Relaxed crystal structures

Cs3Na2CuAs2 (P63/mmc), relaxed in r2SCAN+rVV10:
{"group": "P6_3/mmc", "cell": {"a": 5.558, "c": 20.328}, "sites": [["Cs", "2c", "1/3", "2/3", 0.25], ["Cs", "4f", "1/3", "2/3", 0.0512], ["Na", "4e", 0, 0, 0.1524], ["Cu", "2d", "1/3", "2/3", 0.75], ["As", "4f", "1/3", "2/3", 0.6363]]}

Na3As (P63cm), relaxed in r2SCAN+rVV10:
{"group": "P6_3cm", "cell": {"a": 8.701, "c": 8.929}, "sites": [["Na", "2a", 0, 0, 0.29], ["Na", "4b", "1/3", "2/3", 0.2345], ["Na", "6c", 0.3072, 0, 0.5852], ["Na", "6c", 0.3564, 0, 0.9224], ["As", "6c", 0.3314, 0, 0.2539]]}

Na3As (P63/mmc), relaxed in r2SCAN+rVV10:
{"group": "P6_3/mmc", "cell": {"a": 5.02, "c": 8.94}, "sites": [["Na", "2b", 0, 0, 0.25], ["Na", "4f", "1/3", "2/3", 0.581], ["As", "2c", "1/3", "2/3", 0.25]]}

Na3As (P6/mmm), relaxed in r2SCAN+rVV10:
{"group": "P6/mmm", "cell": {"a": 5.169, "c": 5.599}, "sites": [["As", "1a", 0, 0, 0], ["Na", "1b", 0, 0, 0.5], ["Na", "2c", "1/3", "2/3", 0]]}

CsNa2As (Pmmn), relaxed in r2SCAN+rVV10:
{"group": "Pmmn", "origin": 1, "cell": {"a": 5.065, "b": 7.092, "c": 7.374}, "sites": [["As", "2a", 0, 0, 0.1885], ["Cs", "2b", 0, 0.5, 0.4224], ["Na", "4e", 0, 0.2867, 0.8946]]}

Cs2NaAs (P63/mmc), relaxed in r2SCAN+rVV10:
{"group": "P6_3/mmc", "cell": {"a": 5.435, "c": 12.196}, "sites": [["Na", "2b", 0, 0, 0.25], ["Cs", "4f", "1/3", "2/3", 0.5898], ["As", "2c", "1/3", "2/3", 0.25]]}

Cs3As (P63cm), relaxed in r2SCAN+rVV10:
{"group": "P6_3cm", "cell": {"a": 10.651, "c": 11.098}, "sites": [["Cs", "2a", 0, 0, 0.305], ["Cs", "4b", "1/3", "2/3", 0.1495], ["Cs", "6c", 0.2901, 0, 0.5494], ["Cs", "6c", 0.3704, 0, 0.879], ["As", "6c", 0.3271, 0, 0.2156]]}

Na3As (P63/m), relaxed in r2SCAN+rVV10:
{"group": "P6_3/m", "cell": {"a": 7.586, "c": 4.752}, "sites": [["As", "2c", "1/3", "2/3", 0.25], ["Na", "6h", 0.4211, 0.3307, 0.25]]}

Cs2NaAs (Cmcm), relaxed in r2SCAN+rVV10:
{"group": "Cmcm", "cell": {"a": 11.23, "b": 8.986, "c": 6.485}, "sites": [["Na", "4a", 0, 0, 0], ["As", "4c", 0, 0.2579, 0.25], ["Cs", "8g", 0.1676, 0.6303, 0.25]]}

Na3As (Cmcm), relaxed in r2SCAN+rVV10:
{"group": "Cmcm", "cell": {"a": 8.666, "b": 8.223, "c": 5.638}, "sites": [["Na", "4a", 0, 0, 0], ["As", "4c", 0, 0.2938, 0.25], ["Na", "8g", 0.1688, 0.6348, 0.25]]}
